Relaxed point defects in Zr4Y2O11 (Cm)

Each is one defect in a periodic cell, named by the atoms that it adds and removes. Nearby atoms may have rearranged, and its site needn't be the most stable one. Unless it was free, the lattice is the bulk crystal's, which may come from another functional.

One O vacancy (O43Y8Zr16), loosely relaxed in r2SCAN:
67
Lattice="-5.2861 -5.4703 5.9656 -5.2861 5.4703 5.9656 -7.4182 -5.4703 -5.9877" pbc="T T T"
O -7.178 -5.47 -3.911
Y -8.455 -3.688 -3.056
O -9.646 -5.471 -2.156
O -6.326 -3.52 -2.174
O -9.484 -1.958 -2.15
O -11.855 -5.471 -0.658
O -11.499 -9.36 -0.472
O -8.328 -7.055 -0.467
O -8.328 -3.886 -0.466
O -11.499 -1.581 -0.47
O -5.147 -1.595 -0.496
Zr -12.591 -7.503 -0.059
Zr -9.709 -5.471 -0.056
Zr -12.591 -3.438 -0.058
Zr -3.077 -2.051 -0.051
Zr -6.245 -3.433 -0.049
Zr -9.417 -2.035 -0.04
O -10.595 -7.279 0.647
O -10.595 -3.662 0.647
O -4.238 -3.681 0.633
O -7.408 -1.793 0.621
O -12.897 -6.999 1.955
O -12.898 -3.943 1.955
O -6.519 -3.925 1.974
O -9.639 -1.503 2.016
O -3.341 -1.536 1.971
O -9.638 1.5 2.015
O -3.342 1.534 1.972
O -9.259 -5.472 2.071
O -6.086 -0.001 2.085
Y -10.553 -7.255 2.946
Y -10.553 -3.687 2.946
Y -4.192 -3.696 2.935
Y -13.74 -1.783 2.909
Y -7.367 -1.796 2.936
Y -7.369 1.794 2.935
Zr -13.807 -5.471 3.11
Zr -7.444 -5.471 3.135
Zr -10.592 -0.001 3.142
Zr -4.259 -0.001 3.131
O -8.409 -7.395 3.796
O -11.752 -5.471 3.812
O -14.77 -3.513 3.815
O -8.409 -3.546 3.795
O -11.613 -1.951 3.791
O -5.217 -1.946 3.812
O -5.218 1.946 3.813
O -13.981 -5.471 5.307
O -7.63 -5.471 5.324
O -10.8 -0.001 5.296
O -7.28 -1.554 5.403
O -7.28 1.552 5.404
O -10.433 -3.877 5.47
Zr -8.677 0 5.84
Zr -11.831 -5.47 5.904
Zr -5.48 -5.47 5.922
Zr -14.702 -3.436 5.925
Zr -8.364 -3.42 5.914
Zr -11.531 -2.038 5.918
O -12.693 -3.678 6.586
O -6.365 -3.647 6.583
O -9.524 -1.79 6.6
O -6.364 3.648 6.582
O -11.805 -1.547 7.94
O -8.195 -0.001 8.077
Y -9.478 -1.776 8.9
O -10.694 -0.001 9.787

One O vacancy (O43Y8Zr16, charge +1, atomic moments summing to 0.4 μB), loosely relaxed in r2SCAN:
67
Lattice="-5.2861 -5.4703 5.9656 -5.2861 5.4703 5.9656 -7.4182 -5.4703 -5.9877" pbc="T T T"
O -7.181 -5.492 -3.902
Y -8.438 -3.694 -3.051
O -9.634 -5.489 -2.165
O -6.172 -3.573 -2.249
O -11.823 -5.511 -0.638
O -11.506 -9.341 -0.52
O -8.32 -7.08 -0.51
O -8.295 -3.883 -0.55
O -11.486 -1.578 -0.483
O -5.177 -1.575 -0.501
Zr -12.573 -7.508 -0.057
Zr -9.692 -5.502 -0.065
Zr -6.249 -3.434 -0.069
Zr -9.416 -2.036 -0.061
Zr -3.072 -2.035 -0.068
Zr -12.57 -3.428 -0.045
O -10.561 -3.685 0.599
O -4.24 -3.673 0.591
O -7.429 -1.793 0.633
O -10.544 -7.342 0.704
O -12.855 -6.991 1.973
O -12.862 -3.918 1.957
O -6.515 -3.919 1.967
O -9.698 -1.59 1.996
O -3.337 -1.55 1.961
O -3.315 1.534 1.979
O -9.244 -5.451 2.061
O -6.064 0.001 2.092
Y -10.543 -3.658 2.896
Y -4.234 -3.683 2.896
Y -13.757 -1.79 2.874
Y -7.386 -1.776 2.938
Y -10.596 -7.137 3.002
Y -7.247 1.808 3.023
Zr -13.792 -5.475 3.092
Zr -7.438 -5.461 3.134
Zr -4.234 -0.019 3.136
Zr -10.697 -0.119 3.172
O -8.66 0.112 3.743
O -14.755 -7.409 3.782
O -8.443 -7.423 3.773
O -11.763 -5.413 3.829
O -14.788 -3.529 3.769
O -8.434 -3.528 3.814
O -11.606 -1.947 3.804
O -5.227 -1.941 3.807
O -5.163 1.926 3.828
O -13.977 -5.462 5.277
O -7.628 -5.471 5.299
O -7.263 -1.562 5.434
O -10.852 -0.035 5.35
O -7.235 1.585 5.452
O -10.483 -3.863 5.56
Zr -14.72 -3.452 5.825
Zr -5.466 -5.464 5.901
Zr -11.85 -5.45 5.939
Zr -8.356 -3.422 5.93
Zr -8.652 0.003 5.881
Zr -11.556 -2.05 5.976
O -6.347 -3.658 6.591
O -9.512 -1.785 6.595
O -6.352 3.671 6.571
O -12.819 -3.689 6.709
O -11.774 -1.568 7.98
O -8.18 0.013 8.012
Y -9.452 -1.777 8.898
O -10.684 0.002 9.777

One O vacancy (O43Y8Zr16, charge -2), loosely relaxed in r2SCAN:
67
Lattice="-5.2861 -5.4703 5.9656 -5.2861 5.4703 5.9656 -7.4182 -5.4703 -5.9877" pbc="T T T"
O -7.141 -5.463 -3.908
Y -8.399 -3.645 -3.08
O -9.612 -5.305 -2.213
O -6.291 -3.525 -2.15
O -3.138 -1.961 -2.139
O -11.977 -5.458 -0.593
O -11.465 -9.383 -0.469
O -8.307 -7.009 -0.46
O -8.308 -3.852 -0.481
O -11.494 -1.585 -0.5
O -5.141 -1.58 -0.407
Zr -12.427 -7.49 -0.108
Zr -9.809 -5.608 -0.105
Zr -9.398 -2.069 -0.062
Zr -12.584 -3.413 -0.037
Zr -6.266 -3.43 -0.025
Zr -3.076 -2.057 -0.034
O -10.589 -3.697 0.605
O -4.243 -3.684 0.674
O -7.415 -1.788 0.671
O -3.374 1.533 1.937
O -12.779 -7.05 1.96
O -12.833 -3.956 1.958
O -6.565 -3.987 1.952
O -3.305 -1.587 2.032
O -9.723 -1.538 1.964
O -9.751 1.597 1.951
O -9.27 -5.516 2.056
O -6.07 0.02 2.079
Y -10.557 -7.271 2.855
Y -10.585 -3.693 2.899
Y -7.417 -1.775 2.948
Y -7.347 1.799 2.916
Y -4.133 -3.65 2.989
Y -13.805 -1.731 2.987
Zr -13.76 -5.494 3.127
Zr -7.465 -5.473 3.118
Zr -10.619 0.028 3.109
Zr -4.236 -0.097 3.209
O -14.677 -3.619 3.741
O -5.368 -1.984 3.743
O -14.768 -7.413 3.769
O -11.728 -5.486 3.819
O -8.445 -3.541 3.788
O -11.617 -1.942 3.801
O -8.581 0.04 3.789
O -5.233 1.943 3.83
O -13.942 -5.517 5.293
O -7.636 -5.474 5.312
O -10.783 -0.001 5.296
O -10.448 -3.865 5.472
O -7.294 -1.582 5.481
O -7.265 1.599 5.499
Zr -11.836 -5.455 5.925
Zr -5.488 -5.466 5.91
Zr -8.339 -3.418 5.939
Zr -14.781 -3.304 5.87
Zr -11.526 -2.05 5.916
Zr -8.637 -0.007 5.912
O -12.727 -3.656 6.591
O -6.324 -3.665 6.575
O -9.546 -1.785 6.614
O -6.358 3.691 6.632
O -11.808 -1.56 7.963
O -8.164 -0.021 8.029
Y -9.483 -1.8 8.904
O -10.682 0.012 9.787

One O vacancy (O43Y8Zr16, charge -4), loosely relaxed in r2SCAN:
67
Lattice="-5.2861 -5.4703 5.9656 -5.2861 5.4703 5.9656 -7.4182 -5.4703 -5.9877" pbc="T T T"
O -7.241 -5.471 -3.936
Y -8.471 -3.704 -3.089
O -6.459 -3.451 -2.214
O -9.639 -5.471 -2.147
O -9.485 -2.006 -2.124
O -11.837 -5.471 -0.66
O -11.499 -9.353 -0.453
O -11.498 -1.589 -0.452
O -5.108 -1.578 -0.536
O -8.351 -7.043 -0.403
O -8.35 -3.899 -0.404
Zr -12.599 -7.499 -0.065
Zr -6.16 -3.467 -0.081
Zr -12.599 -3.443 -0.066
Zr -3.095 -2.136 -0.117
Zr -9.707 -5.471 -0.019
Zr -9.395 -2.068 -0.024
O -7.378 -1.789 0.592
O -10.623 -7.273 0.689
O -10.623 -3.668 0.688
O -4.2 -3.701 0.748
O -12.977 -6.965 1.917
O -12.976 -3.975 1.917
O -6.472 -3.947 1.95
O -9.615 -1.552 2.002
O -3.338 -1.523 1.954
O -6.034 -0.002 2.017
O -3.338 1.521 1.955
O -9.615 1.551 2.002
O -9.252 -5.471 2.074
Y -4.206 -3.704 2.94
Y -13.756 -1.768 2.875
Y -10.475 -7.312 3.004
Y -10.476 -3.63 3.005
Y -7.441 -1.725 2.969
Y -7.441 1.722 2.969
Zr -13.831 -5.471 3.097
Zr -7.382 -5.471 3.115
Zr -4.243 -0.001 3.097
Zr -10.475 0 3.259
O -8.319 -7.324 3.747
O -8.32 -3.617 3.747
O -11.731 -5.47 3.787
O -14.772 -3.464 3.841
O -11.746 -2.02 3.752
O -5.209 -1.926 3.814
O -5.21 1.926 3.813
O -13.99 -5.471 5.302
O -7.605 -5.471 5.334
O -10.394 -3.894 5.43
O -7.246 -1.555 5.389
O -11.086 0 5.408
O -7.244 1.551 5.391
Zr -8.729 0 5.619
Zr -8.381 -3.338 5.849
Zr -11.831 -5.471 5.871
Zr -14.681 -3.403 5.94
Zr -11.446 -2.004 5.885
Zr -5.504 -5.471 5.962
O -12.663 -3.682 6.558
O -6.372 -3.628 6.571
O -6.373 3.628 6.569
O -9.485 -1.77 6.713
O -11.758 -1.524 7.915
O -8.224 -0.001 8.243
Y -9.491 -1.768 8.906
O -10.676 -0.001 9.813

One O vacancy (O43Y8Zr16, charge -3, atomic moments summing to 0.7 μB), loosely relaxed in r2SCAN:
67
Lattice="-5.2861 -5.4703 5.9656 -5.2861 5.4703 5.9656 -7.4182 -5.4703 -5.9877" pbc="T T T"
O -7.232 -5.471 -3.931
Y -8.463 -3.702 -3.08
O -6.426 -3.477 -2.206
O -9.644 -5.471 -2.15
O -9.484 -1.994 -2.134
O -11.842 -5.471 -0.657
O -11.502 -9.354 -0.463
O -11.502 -1.588 -0.463
O -5.114 -1.59 -0.531
O -8.347 -7.047 -0.421
O -8.346 -3.895 -0.421
Zr -12.598 -7.499 -0.066
Zr -6.182 -3.464 -0.075
Zr -12.598 -3.442 -0.066
Zr -3.092 -2.116 -0.093
Zr -9.704 -5.471 -0.03
Zr -9.4 -2.058 -0.029
O -7.382 -1.788 0.593
O -10.612 -7.278 0.673
O -10.613 -3.663 0.672
O -4.212 -3.698 0.729
O -12.936 -6.978 1.934
O -12.938 -3.964 1.933
O -6.498 -3.926 1.969
O -9.615 -1.533 1.997
O -3.34 -1.519 1.951
O -6.058 -0.001 2.042
O -9.614 1.53 1.997
O -3.34 1.517 1.951
O -9.259 -5.471 2.073
Y -4.201 -3.707 2.942
Y -13.748 -1.77 2.886
Y -7.415 -1.768 2.948
Y -7.415 1.768 2.948
Y -10.513 -7.29 2.979
Y -10.512 -3.65 2.98
Zr -13.829 -5.471 3.099
Zr -7.406 -5.471 3.129
Zr -4.248 -0.001 3.107
Zr -10.498 -0.001 3.25
O -8.355 -7.341 3.764
O -11.733 -5.47 3.799
O -8.354 -3.601 3.764
O -14.77 -3.476 3.831
O -11.713 -1.994 3.76
O -5.206 -1.929 3.809
O -5.206 1.929 3.809
O -13.986 -5.471 5.3
O -7.607 -5.471 5.332
O -10.399 -3.882 5.435
O -7.249 -1.555 5.392
O -11.046 0 5.418
O -7.248 1.552 5.393
Zr -8.727 -0.001 5.655
Zr -11.829 -5.47 5.88
Zr -14.686 -3.414 5.936
Zr -8.378 -3.355 5.872
Zr -11.467 -2.007 5.89
Zr -5.496 -5.47 5.958
O -12.667 -3.683 6.558
O -6.372 -3.629 6.575
O -6.372 3.629 6.574
O -9.498 -1.772 6.695
O -11.784 -1.547 7.935
O -8.209 -0.001 8.199
Y -9.486 -1.764 8.908
O -10.684 0 9.803

One O vacancy (O43Y8Zr16, charge -1, atomic moments summing to 0.6 μB), loosely relaxed in r2SCAN:
67
Lattice="-5.2861 -5.4703 5.9656 -5.2861 5.4703 5.9656 -7.4182 -5.4703 -5.9877" pbc="T T T"
O -7.14 -5.475 -3.907
Y -8.428 -3.679 -3.051
O -9.625 -5.408 -2.191
O -6.308 -3.539 -2.154
O -11.92 -5.48 -0.615
O -8.323 -3.864 -0.484
O -11.498 -1.592 -0.505
O -5.152 -1.593 -0.466
O -11.476 -9.356 -0.432
O -8.322 -7.034 -0.419
Zr -12.473 -7.503 -0.07
Zr -9.786 -5.577 -0.071
Zr -9.407 -2.059 -0.057
Zr -12.585 -3.423 -0.042
Zr -6.269 -3.435 -0.036
Zr -3.075 -2.052 -0.041
O -10.596 -3.69 0.622
O -4.244 -3.682 0.649
O -7.414 -1.789 0.661
O -12.782 -7.029 1.963
O -6.539 -3.966 1.965
O -12.86 -3.928 1.969
O -3.325 -1.57 2.009
O -9.719 -1.535 1.968
O -3.363 1.528 1.96
O -9.743 1.614 1.968
O -9.272 -5.516 2.068
O -6.062 0.009 2.075
Y -10.56 -7.264 2.912
Y -10.57 -3.685 2.915
Y -4.175 -3.676 2.94
Y -13.758 -1.776 2.934
Y -7.358 1.798 2.924
Y -7.386 -1.781 2.953
Zr -13.778 -5.478 3.132
Zr -7.457 -5.474 3.124
Zr -10.62 0.021 3.117
Zr -4.25 -0.041 3.161
O -14.762 -7.413 3.77
O -8.409 -7.42 3.821
O -11.746 -5.464 3.817
O -14.737 -3.576 3.764
O -8.432 -3.537 3.791
O -5.29 -1.964 3.773
O -11.622 -1.945 3.81
O -8.578 0.03 3.789
O -5.227 1.93 3.825
O -13.96 -5.499 5.297
O -7.63 -5.47 5.312
O -10.783 -0.008 5.301
O -10.44 -3.871 5.48
O -7.279 -1.589 5.468
O -7.261 1.594 5.496
Zr -11.839 -5.461 5.913
Zr -5.48 -5.462 5.919
Zr -8.342 -3.422 5.931
Zr -14.759 -3.336 5.902
Zr -11.525 -2.049 5.929
Zr -8.635 -0.009 5.903
O -12.711 -3.672 6.604
O -6.343 -3.67 6.601
O -9.532 -1.792 6.615
O -6.355 3.685 6.616
O -11.793 -1.556 7.97
O -8.17 -0.014 8.029
Y -9.483 -1.791 8.912
O -10.677 0.021 9.795

One O vacancy (O87Y16Zr32, charge +2), relaxed in r2SCAN:
135
Lattice="4.22 0 -11.9423 -12.7043 0 -0.0221 -4.2421 10.9406 -5.9822" pbc="T T T"
O -9.779 9.391 -15.913
O -3.37 9.377 -15.901
O -12.482 10.887 -15.82
Y -10.601 7.182 -14.976
Y -4.263 7.246 -14.95
Y -1.126 9.1 -14.977
Y -7.431 9.151 -14.956
Zr -1.138 5.442 -14.751
Zr -7.473 5.45 -14.764
Zr -4.276 10.916 -14.762
Zr -10.798 10.718 -14.644
O 0.901 5.43 -14.061
O -5.45 5.464 -14.076
O -8.469 7.38 -14.081
O -2.125 7.373 -14.067
O -11.662 8.925 -14.068
O -5.282 8.991 -14.087
O -2.245 10.912 -14.077
O -1.329 5.432 -12.555
O -4.472 10.931 -12.579
O -4.126 3.86 -12.488
O -7.618 5.411 -12.531
O -7.328 9.386 -12.498
O -10.909 10.877 -12.532
O -7.239 1.538 -12.367
O -10.454 3.853 -12.387
O -10.479 7.026 -12.394
O -4.138 7.034 -12.382
O -13.648 9.314 -12.403
O -1.034 1.611 -12.303
Zr -5.201 2.048 -12.196
Zr -2.368 0.007 -11.953
Zr 0.84 5.437 -11.966
Zr -5.508 5.455 -11.964
Zr -8.405 7.503 -11.972
Zr -2.053 7.483 -11.95
Zr -5.218 8.904 -11.979
Zr -2.314 10.911 -11.995
Zr 1.142 2.029 -11.936
Zr -8.362 3.41 -11.932
Zr -2.063 3.436 -11.938
Zr -11.583 8.837 -11.922
O -9.535 1.775 -11.292
O -0.036 3.662 -11.272
O -12.76 7.221 -11.279
O -6.407 7.283 -11.318
O -9.56 9.14 -11.313
O -3.222 9.135 -11.294
O -6.296 3.539 -11.174
O -3.418 1.763 -11.136
O -8.681 7.026 -9.952
O -5.519 9.41 -9.955
O 0.896 1.524 -9.929
O -8.636 3.943 -9.926
O -2.306 3.917 -9.93
O -11.4 5.466 -9.852
O -2.334 7.002 -9.926
O -11.83 9.356 -9.929
O -14.564 10.927 -9.883
O -1.861 0.001 -9.823
O -5.069 5.506 -9.846
Y -9.508 1.772 -8.997
Y 0.045 3.693 -8.976
Y -12.713 7.233 -8.97
Y -6.354 7.323 -9.007
Y -3.176 9.145 -8.986
Y -9.533 9.159 -8.992
Y -3.007 1.823 -8.878
Y -6.404 3.853 -8.886
Zr -9.609 5.502 -8.791
Zr -3.243 5.478 -8.787
Zr -12.746 10.899 -8.848
O -7.173 1.857 -8.269
O -4.505 0.161 -8.215
O -4.247 3.499 -8.154
O -0.958 1.946 -8.086
O -10.544 3.529 -8.133
O -7.576 5.55 -8.09
O -1.204 5.451 -8.09
O -10.571 7.419 -8.11
O -4.229 7.417 -8.107
O -13.751 8.989 -8.127
O -7.417 9.031 -8.112
O -9.79 5.479 -6.601
O -3.438 5.452 -6.619
O -9.354 1.584 -6.541
O -3.025 1.574 -6.461
O -6.255 3.89 -6.474
O -12.571 3.88 -6.431
O -12.597 7.058 -6.443
O -6.249 7.075 -6.424
O -15.77 9.332 -6.448
O -9.44 9.37 -6.407
Zr -4.447 0.002 -6.038
Zr -7.325 2.021 -6.031
Zr -0.946 2.036 -5.969
Zr -10.493 3.439 -6.022
Zr -4.154 3.435 -6.011
Zr -7.639 5.497 -6
Zr -1.27 5.453 -6
Zr -10.524 7.519 -5.986
Zr -4.169 7.494 -5.989
Zr -13.706 8.88 -6.013
Zr -7.346 8.907 -5.992
Zr -4.453 10.911 -6.017
O -11.634 1.779 -5.351
O -5.322 1.791 -5.376
O -8.494 3.664 -5.353
O -2.152 3.66 -5.32
O -14.862 7.242 -5.329
O -8.52 7.275 -5.312
O -5.335 9.139 -5.321
O -11.722 9.163 -5.31
O -7.589 1.517 -4.029
O -10.783 3.937 -3.998
O -4.446 3.913 -3.996
O -10.802 7.021 -3.968
O -4.443 6.989 -3.965
O -3.982 0.012 -3.921
O -1.234 1.557 -3.947
O -13.52 5.437 -3.876
O -7.168 5.467 -3.89
Y -11.667 1.777 -3.074
Y -5.303 1.793 -3.057
Y -8.443 3.721 -3.073
Y -2.106 3.65 -2.997
Zr -2.192 0.004 -2.808
O -9.5 1.966 -2.239
O -6.488 0.018 -2.121
O -0.139 0.001 -2.119
O -3.196 1.927 -2.117
O -12.654 3.497 -2.118
O -6.326 3.514 -2.147
O -8.73 0.018 -0.685
O -2.361 0.002 -0.616
